Relaxed surfaces of Hg8ReZn3Te12 (P1)

Miller indices refer to the conventional cell with roughly a = 7.8 Å, b = 10.1 Å, c = 10.1 Å, alpha = 95.6°, beta = 97.6°, gamma = 82.4°. A slab's termination, or an adsorbate's site, needn't be the most stable one. Unless it was free, the lattice is the bulk crystal's, which may come from another functional.

A (001) slab (16 Hg, 2 Re, 24 Te and 6 Zn atoms, net moment 0.9 μB), relaxed in r2SCAN+rVV10 with the first 27 atoms held:
48
Lattice="7.8184 0 0 1.3656 9.997 0 0 0 34.3478" pbc="T T F"
Te 6.522 7.424 11.494
Te 7.82 3.351 12.244
Hg 3.821 6.957 12.232
Hg 5.177 2.71 12.999
Te 2.673 9.33 13.333
Hg 7.828 8.406 13.795
Te 3.927 4.934 14.207
Hg 1.242 4.197 14.648
Te 4.987 0.598 14.943
Re 3.939 9.966 15.458
Te 7.675 6.372 15.777
Te 1.319 1.95 16.43
Zn 5.182 5.779 16.354
Te 3.905 8.014 17.126
Hg 6.411 1.601 17.222
Hg 1.286 7.324 18.044
Te 5.124 3.914 18.227
Hg 2.483 3.034 18.81
Te 7.826 9.554 19.201
Hg 5.137 8.749 19.588
Te 1.07 5.216 19.923
Zn 6.389 4.562 20.45
Te 2.379 0.95 20.726
Zn 7.703 0.426 21.349
Te 5.142 6.644 21.456
Te 6.439 2.57 22.206
Hg 2.44 6.177 22.194
Hg 4.98 8.37 8.099
Te 6.567 4.959 8.162
Hg 7.439 2.492 8.505
Te 0.296 0.008 9.118
Hg 4.165 4.333 9.456
Te 2.388 6.38 9.824
Hg 6.844 9.776 10.037
Zn 7.889 5.377 10.5
Te 3.715 1.842 10.664
Zn 1.206 1.15 11.382
Hg 3.82 1.854 23.012
Te 1.196 8.525 23.209
Hg 6.306 7.535 23.907
Te 2.457 4.092 24.099
Hg 7.455 3.359 24.745
Te 5.057 9.867 25.04
Re 2.569 9.263 25.279
Zn 3.934 5.584 25.583
Te 6.455 5.638 25.984
Te 7.772 1.096 26.426
Te 2.461 7.329 26.877

A (001) slab (16 Hg, 2 Re, 24 Te and 6 Zn atoms, net moment 0.8 μB), relaxed in r2SCAN+rVV10 with the first 25 atoms held:
48
Lattice="7.8184 0 0 1.3656 9.997 0 0 0 33.6223" pbc="T T F"
Hg 3.796 1.929 12.178
Te 1.293 8.549 12.511
Hg 6.447 7.626 12.974
Te 2.547 4.153 13.386
Hg 7.679 3.416 13.827
Te 4.972 9.814 14.121
Re 2.559 9.186 14.637
Te 6.294 5.591 14.955
Zn 3.801 4.998 15.532
Te 7.757 1.169 15.608
Te 2.524 7.233 16.304
Hg 5.03 0.82 16.4
Hg 7.724 6.543 17.222
Te 3.743 3.133 17.406
Hg 1.103 2.253 17.988
Te 6.446 8.773 18.38
Hg 3.757 7.968 18.767
Te 7.508 4.435 19.102
Zn 5.008 3.782 19.629
Te 0.999 0.17 19.904
Zn 7.688 9.643 20.527
Te 3.761 5.863 20.635
Te 5.059 1.79 21.384
Hg 1.059 5.396 21.372
Hg 2.415 1.149 22.14
Te 5.568 3.771 7.095
Te 7.805 9.851 8.186
Hg 3.546 2.672 8.334
Hg 8.605 7.338 8.463
Te 1.293 4.826 9.079
Zn 6.496 4.381 9.407
Hg 5.543 8.836 9.486
Te 2.296 0.878 9.942
Zn 7.506 0.4 10.562
Te 5.213 6.415 10.666
Te 6.425 2.601 11.414
Hg 2.384 6.171 11.398
Te 7.648 7.751 22.415
Hg 4.945 6.681 23.111
Te 1.016 3.327 23.222
Hg 6.049 2.474 23.97
Te 3.706 9.084 24.17
Re 1.247 8.424 24.481
Zn 2.519 4.548 24.947
Te 5.07 4.791 25.166
Te 6.569 0.304 25.698
Te 1.126 6.49 26.083
Hg 2.241 2.058 26.317

A (010) slab (32 Hg, 4 Re, 48 Te and 12 Zn atoms), relaxed in r2SCAN+rVV10 with the first 54 atoms held:
96
Lattice="7.8184 0 0 2.7613 19.985 0 0 0 34.5838" pbc="T T F"
Hg 7.923 2.724 11.616
Hg 9.304 12.717 11.616
Te 2.748 3.528 12.197
Te 4.129 13.52 12.197
Hg 6.61 6.95 12.393
Hg 7.991 16.942 12.393
Hg 3.988 1.197 13.227
Te 1.432 7.599 13.225
Hg 5.369 11.189 13.227
Te 2.813 17.591 13.225
Te 6.674 1.694 13.928
Te 8.054 11.686 13.928
Zn 2.697 5.433 14.045
Zn 4.078 15.426 14.045
Te 5.197 6.01 14.655
Te 6.578 16.003 14.655
Zn 1.49 9.612 14.938
Zn 2.871 19.605 14.938
Te 2.603 0.242 15.484
Te 3.983 10.234 15.484
Hg 6.567 3.822 15.791
Hg 7.948 13.814 15.791
Te 1.45 4.593 16.199
Te 2.831 14.586 16.199
Hg 5.413 8.049 16.61
Hg 6.794 18.041 16.61
Te 8.032 9.017 17.226
Te 9.412 19.01 17.226
Hg 2.756 2.376 17.357
Hg 4.136 12.369 17.357
Te 5.42 2.909 18.242
Hg 1.446 6.62 18.152
Te 6.8 12.902 18.242
Hg 2.826 16.612 18.152
Te 4.135 7.069 18.924
Te 5.516 17.061 18.924
Re 6.686 0.84 19.043
Re 8.066 10.832 19.043
Te 1.281 1.403 19.629
Te 2.662 11.395 19.629
Zn 5.377 4.996 19.959
Zn 6.758 14.988 19.959
Te 7.872 5.658 20.432
Te 9.253 15.65 20.432
Hg 4.085 9.202 20.807
Hg 5.466 19.194 20.807
Te 5.431 0.026 21.093
Te 6.811 10.018 21.093
Hg 1.47 3.505 21.583
Hg 2.851 13.498 21.583
Te 4.114 4.309 22.163
Te 5.494 14.301 22.163
Hg 7.976 7.73 22.359
Hg 9.357 17.723 22.359
Te 6.519 8.356 7.468
Te 7.9 18.349 7.467
Te 4.066 2.122 8.302
Te 5.447 12.114 8.302
Te 2.971 6.337 8.68
Te 4.351 16.33 8.68
Hg 8.054 6.408 8.8
Hg 9.434 16.4 8.8
Re 5.297 0.137 9.23
Re 6.678 10.129 9.23
Te 7.783 0.68 9.579
Te 9.163 10.673 9.579
Zn 3.899 4.23 9.938
Zn 5.279 14.223 9.938
Te 6.448 4.858 10.51
Te 7.829 14.85 10.51
Hg 2.563 8.302 10.671
Hg 3.943 18.294 10.671
Te 5.332 9.217 11.223
Te 6.713 19.209 11.223
Te 2.836 8.326 23.122
Te 4.217 18.319 23.122
Hg 5.153 1.859 23.225
Hg 6.534 11.851 23.225
Te 7.962 2.482 23.951
Zn 4.231 6.217 24.009
Te 9.343 12.475 23.951
Zn 5.612 16.209 24.009
Zn 1.647 0.457 24.631
Zn 3.027 10.449 24.631
Te 6.581 7.111 24.775
Te 7.962 17.103 24.775
Hg 8.32 5.007 25.062
Hg 9.7 14.999 25.062
Te 4.021 0.66 25.673
Te 5.402 10.652 25.673
Hg 3.553 3.215 26.136
Hg 4.934 13.207 26.136
Te 2.917 5.763 26.32
Hg 8.948 9.303 26.255
Te 4.297 15.755 26.32
Hg 10.329 19.296 26.255

A (01-1) slab (32 Hg, 4 Re, 48 Te and 12 Zn atoms, net moment 0.2 μB), relaxed in r2SCAN+rVV10 with the first 36 atoms held:
96
Lattice="7.8184 0 0 0.0301 27.1427 0 0 0 29.0891" pbc="T T F"
Zn 2.646 1.064 13.499
Hg 6.533 3.493 13.466
Hg 2.682 5.595 13.468
Zn 6.577 7.885 13.482
Hg 2.637 10.211 13.479
Hg 6.572 12.431 13.507
Zn 2.661 14.636 13.499
Hg 6.548 17.065 13.466
Hg 2.697 19.167 13.468
Zn 6.592 21.456 13.482
Hg 2.652 23.782 13.479
Hg 6.587 26.003 13.507
Te 5.141 1.166 14.307
Te 1.404 3.231 14.319
Te 1.252 7.906 14.309
Te 5.323 10.034 14.319
Te 5.156 14.737 14.307
Te 1.419 16.802 14.319
Te 1.267 21.477 14.309
Te 5.338 23.606 14.319
Te 1.397 12.55 14.491
Te 1.412 26.122 14.491
Te 5.301 5.8 14.598
Te 5.316 19.372 14.598
Hg 5.245 1.157 17.137
Hg 1.405 7.979 17.148
Hg 5.216 10.11 17.146
Zn 1.347 12.486 17.145
Hg 5.26 14.729 17.137
Hg 1.42 21.55 17.148
Hg 5.231 23.682 17.146
Zn 1.362 26.058 17.145
Hg 1.354 3.296 17.164
Re 5.335 5.698 17.164
Hg 1.369 16.867 17.164
Re 5.35 19.27 17.164
Hg 2.045 9.677 7.553
Te 3.892 12.197 7.579
Hg 2.052 23.258 7.552
Te 3.909 25.77 7.579
Hg 7.247 11.282 7.684
Hg 7.26 24.868 7.68
Re 3.885 12.5 10.002
Re 3.901 26.071 10.003
Hg 3.987 3.22 10.606
Te 6.76 3.271 10.625
Te 2.499 5.688 10.611
Hg 3.941 8.193 10.631
Hg 4.002 16.79 10.606
Te 6.776 16.843 10.625
Te 2.515 19.259 10.611
Hg 3.957 21.764 10.631
Zn 7.629 5.663 10.688
Te 2.381 10.524 10.659
Te 6.281 12.424 10.656
Zn 7.644 19.234 10.688
Te 2.396 24.095 10.658
Te 6.297 25.996 10.656
Te 2.419 0.911 10.825
Te 2.433 14.482 10.825
Te 6.722 8.044 10.852
Te 6.737 21.616 10.852
Te 4.108 3.64 18.04
Te 3.846 12.433 18
Te 4.123 17.211 18.04
Te 3.862 26.004 18
Te 7.706 5.648 18.106
Te 0.1 10.33 18.061
Te 7.721 19.22 18.106
Te 0.115 23.902 18.061
Te 0.073 0.995 18.161
Te 4.087 7.701 18.155
Te 0.088 14.567 18.161
Te 4.102 21.272 18.155
Zn 0.451 1.756 20.633
Zn 0.466 15.328 20.633
Hg 0.405 9.397 20.75
Hg 0.42 22.968 20.75
Hg 3.173 12.376 20.768
Hg 3.189 25.947 20.768
Zn 4.043 7.783 20.852
Zn 4.058 21.355 20.852
Hg 4.092 3.513 20.995
Hg 4.107 17.085 20.995
Hg 0.094 5.577 21.22
Hg 0.109 19.148 21.22
Te 2.601 1.221 21.889
Te 2.773 5.77 21.913
Te 2.845 9.914 21.889
Te 2.616 14.792 21.889
Te 2.788 19.342 21.913
Te 2.86 23.485 21.889
Te 6.673 3.191 21.972
Te 6.4 7.815 21.966
Te 6.689 16.763 21.972
Te 6.415 21.386 21.966

A (110) slab (32 Hg, 4 Re, 48 Te and 12 Zn atoms), relaxed in r2SCAN+rVV10 with the first 32 atoms held:
96
Lattice="11.8986 0 0 0.1858 20.174 0 0 0 26.5164" pbc="T T F"
Hg 4.472 3.181 11.496
Hg 10.511 8.26 11.537
Hg 4.565 13.268 11.496
Hg 10.604 18.347 11.537
Te 7.074 4.301 11.697
Te 1.191 9.371 11.73
Te 7.167 14.388 11.697
Te 1.284 19.458 11.73
Hg 8.768 2.218 12.598
Hg 2.818 7.221 12.635
Hg 8.861 12.305 12.598
Hg 2.91 17.308 12.635
Te 11.367 3.318 12.769
Te 5.456 8.363 12.764
Te 11.46 13.405 12.769
Te 5.549 18.45 12.764
Hg 7.128 6.239 13.747
Hg 7.221 16.326 13.747
Hg 1.123 1.254 13.782
Hg 1.216 11.341 13.782
Te 3.69 2.376 14.098
Te 9.674 7.407 14.091
Te 3.782 12.463 14.098
Te 9.767 17.494 14.091
Hg 5.434 0.254 14.84
Hg 11.432 5.298 14.777
Hg 5.527 10.341 14.84
Hg 11.525 15.385 14.777
Te 8.075 1.219 15.169
Te 8.168 11.306 15.169
Te 2.149 6.335 15.268
Te 2.242 16.422 15.268
Te 7.799 3.562 7.399
Te 2.206 8.523 7.356
Te 7.892 13.649 7.399
Te 2.299 18.61 7.356
Hg 4.885 3.844 7.854
Hg 4.978 13.931 7.854
Hg 3.86 6.391 8.288
Hg 3.953 16.478 8.288
Hg 0.171 7.212 8.368
Hg 0.264 17.299 8.368
Te 0.536 2.239 8.516
Te 0.629 12.326 8.516
Hg 9.675 2.016 8.647
Hg 9.768 12.103 8.647
Te 6.476 7.539 8.674
Te 6.569 17.626 8.674
Zn 7.75 5.289 9.321
Zn 7.843 15.376 9.321
Zn 2.004 0.199 9.41
Zn 2.097 10.286 9.41
Te 4.563 1.037 9.627
Te 4.656 11.124 9.627
Te 10.366 5.903 9.91
Te 10.459 15.989 9.91
Zn 0.384 3.999 10.418
Zn 0.477 14.086 10.418
Re 6.246 9.294 10.509
Re 6.339 19.381 10.509
Te 8.534 0.147 10.627
Te 8.627 10.234 10.627
Te 2.686 5.219 10.721
Te 2.778 15.306 10.721
Zn 3.728 4.268 15.982
Zn 9.557 9.238 15.997
Zn 3.821 14.355 15.982
Zn 9.65 19.324 15.997
Te 0.317 9.963 16.125
Te 0.41 20.05 16.125
Te 6.254 5.063 16.174
Te 6.347 15.15 16.174
Re 1.993 8.225 16.984
Re 2.086 18.312 16.984
Zn 7.885 3.103 17.079
Te 10.375 4.075 17.128
Zn 7.978 13.19 17.079
Te 10.467 14.162 17.128
Te 4.272 9.347 17.243
Te 4.365 19.434 17.243
Hg 0.674 2.295 17.348
Hg 0.767 12.382 17.348
Hg 6.474 7.604 17.391
Hg 6.566 17.691 17.391
Hg 10.715 6.59 18.266
Hg 10.808 16.677 18.266
Te 2.79 3.648 18.382
Te 8.851 8.595 18.42
Te 2.883 13.735 18.382
Te 8.944 18.682 18.42
Hg 4.9 1.979 18.602
Hg 4.992 12.066 18.602
Te 1.389 7.332 19.222
Te 1.482 17.419 19.222
Te 7.434 1.983 19.328
Te 7.527 12.07 19.328

A (100) slab (32 Hg, 4 Re, 48 Te and 12 Zn atoms), relaxed in r2SCAN+rVV10 with the first 38 atoms held:
96
Lattice="10.0898 0 0 -1.9206 20.0832 0 0 0 29.6952" pbc="T T F"
Zn 6.345 4.852 12.447
Zn 5.385 14.894 12.447
Hg 3.414 1.596 12.461
Hg -0.702 8.178 12.509
Hg 2.454 11.638 12.461
Hg -1.662 18.219 12.509
Te 8.312 0.086 12.881
Te 7.352 10.128 12.881
Te 1.396 3.519 13.033
Te 4.379 6.554 12.985
Te 0.435 13.561 13.033
Te 3.418 16.595 12.985
Hg 9.449 2.173 14.443
Zn 2.425 5.509 14.407
Hg 5.384 8.799 14.392
Hg 8.489 12.215 14.443
Zn 1.465 15.551 14.407
Hg 4.424 18.841 14.392
Te 7.331 4.029 14.75
Te 6.371 14.071 14.75
Te 0.574 7.403 14.945
Te -0.386 17.445 14.945
Te 4.129 0.477 14.994
Te 3.168 10.519 14.994
Hg 5.36 2.712 16.292
Hg 8.469 6.127 16.253
Hg 4.4 12.753 16.292
Hg 7.508 16.169 16.253
Re 1.376 9.365 16.371
Re 0.416 19.406 16.371
Te 3.282 4.59 16.711
Te 2.322 14.631 16.711
Te 0.397 0.949 16.809
Te -0.563 10.99 16.809
Te 6.478 8.04 16.878
Te 5.518 18.081 16.878
Hg 4.444 6.648 18.253
Hg 3.484 16.689 18.253
Te 3.098 1.269 7.45
Te 2.137 11.31 7.45
Te -0.36 8.349 7.51
Te -1.321 18.39 7.51
Re 1.267 0.312 8.845
Te 2.203 5.671 8.759
Re 0.306 10.354 8.845
Te 1.243 15.713 8.759
Te 5.233 9.173 8.947
Te 4.272 19.215 8.947
Te 9.384 1.974 9.057
Hg 3.75 3.436 9.113
Te 8.423 12.015 9.057
Hg 2.79 13.477 9.113
Hg 7.55 7.757 9.166
Hg 6.59 17.799 9.166
Hg 0.458 4.217 10.402
Hg 3.589 7.445 10.411
Hg -0.502 14.258 10.402
Hg 2.629 17.487 10.411
Zn 7.424 0.839 10.506
Zn 6.464 10.88 10.506
Te 1.372 9.449 11
Te 0.411 19.49 11
Te 5.615 2.741 11.097
Te 8.333 5.929 11.134
Te 4.655 12.782 11.097
Te 7.373 15.97 11.134
Hg 1.261 3.259 18.236
Hg 0.301 13.301 18.236
Zn 7.447 10.021 18.322
Zn 6.486 20.062 18.322
Te 2.494 8.746 18.564
Te 1.534 18.788 18.564
Te 6.742 2.07 18.727
Te 5.782 12.112 18.727
Te 9.321 5.174 18.794
Te 8.36 15.216 18.794
Hg 0.17 7.696 19.608
Hg -0.79 17.738 19.608
Hg 4.434 1.067 19.889
Hg 3.474 11.108 19.889
Zn 7.424 4.173 20.388
Zn 6.463 14.214 20.388
Te 7.981 8.913 20.674
Te 7.021 18.955 20.674
Te 5.426 5.931 20.802
Te 4.466 15.972 20.802
Te 2.133 2.297 20.865
Zn 3.756 4.138 20.862
Te 1.172 12.339 20.865
Zn 2.796 14.18 20.862
Hg 8.942 1.304 21.78
Hg 7.982 11.346 21.78
Hg 4.789 9.463 21.907
Hg 3.829 19.504 21.907
Te 8.286 3.628 22.751
Te 7.326 13.67 22.751

A (10-1) slab (32 Hg, 4 Re, 48 Te and 12 Zn atoms), relaxed in r2SCAN+rVV10 with the first 36 atoms held:
96
Lattice="10.0898 0 0 0.1958 23.7726 0 0 0 27.433" pbc="T T F"
Hg 6.352 3.627 11.442
Hg 6.45 15.513 11.442
Hg 1.395 9.605 11.478
Hg 1.493 21.491 11.478
Te 5.215 1.054 11.652
Te 0.209 6.999 11.653
Te 5.313 12.941 11.652
Te 0.307 18.886 11.653
Hg 2.327 5.317 12.631
Hg 7.43 11.327 12.618
Hg 2.425 17.203 12.631
Hg 7.528 23.213 12.618
Te 1.166 2.75 12.786
Te 6.294 8.724 12.775
Te 1.264 14.636 12.786
Te 6.391 20.61 12.775
Hg 3.244 1.046 13.681
Hg 3.342 12.933 13.681
Hg 8.33 6.996 13.752
Hg 8.428 18.882 13.752
Te 7.181 4.434 14.035
Te 7.279 16.321 14.035
Te 2.11 10.389 14.135
Te 2.208 22.275 14.135
Hg 9.266 2.711 14.811
Hg 4.326 8.688 14.788
Hg 9.364 14.597 14.811
Hg 4.424 20.574 14.788
Te 8.371 0.035 15.215
Te 3.32 6.065 15.166
Te 8.468 11.922 15.215
Te 3.418 17.951 15.166
Zn 5.287 4.419 15.855
Re 0.318 10.399 15.931
Zn 5.385 16.305 15.855
Re 0.416 22.285 15.931
Te 5.843 0.078 7.305
Te 5.941 11.964 7.305
Te 1.071 6.43 7.674
Te 1.169 18.316 7.674
Hg 7.218 2.16 8.254
Hg 7.316 14.046 8.254
Te 2.151 1.687 8.468
Te 2.249 13.573 8.468
Te 7.275 7.44 8.638
Te 7.373 19.326 8.638
Hg 7.568 10.187 8.76
Hg 7.666 22.073 8.76
Hg 2.589 4.358 8.858
Hg 2.687 16.244 8.858
Zn 4.135 0.154 9.385
Re 9.39 6.204 9.402
Zn 4.233 12.04 9.385
Re 9.487 18.09 9.402
Te 3.402 9.549 9.514
Te 3.5 21.436 9.514
Te 8.707 3.791 9.835
Te 8.805 15.678 9.835
Zn 0.499 1.804 10.444
Zn 5.294 8.011 10.444
Zn 0.597 13.691 10.444
Zn 5.392 19.897 10.444
Te 9.415 11.392 10.619
Te 9.513 23.278 10.619
Te 4.386 5.507 10.696
Te 4.484 17.394 10.696
Te 9.789 7.925 16.039
Te 9.887 19.812 16.039
Te 4.488 1.891 16.079
Te 4.586 13.778 16.079
Zn 1.477 5.997 17.072
Te 5.576 9.673 17.135
Zn 1.575 17.884 17.072
Te 5.673 21.56 17.135
Zn 6.372 0.335 17.153
Te 0.135 3.749 17.233
Zn 6.47 12.221 17.153
Te 0.233 15.635 17.233
Hg 7.404 7.38 17.272
Hg 7.502 19.266 17.272
Hg 2.069 1.689 17.649
Hg 2.166 13.575 17.649
Te 1.186 11.003 18.201
Te 1.284 22.89 18.201
Te 5.888 5.35 18.281
Te 5.986 17.237 18.281
Hg 3.399 8.723 18.437
Hg 3.497 20.61 18.437
Hg 7.545 3.229 18.615
Hg 7.643 15.116 18.615
Te 7.482 0.708 19.401
Te 7.58 12.594 19.401
Hg 3.233 3.595 19.507
Te 1.935 6.773 19.469
Hg 3.33 15.482 19.507
Te 2.033 18.659 19.469
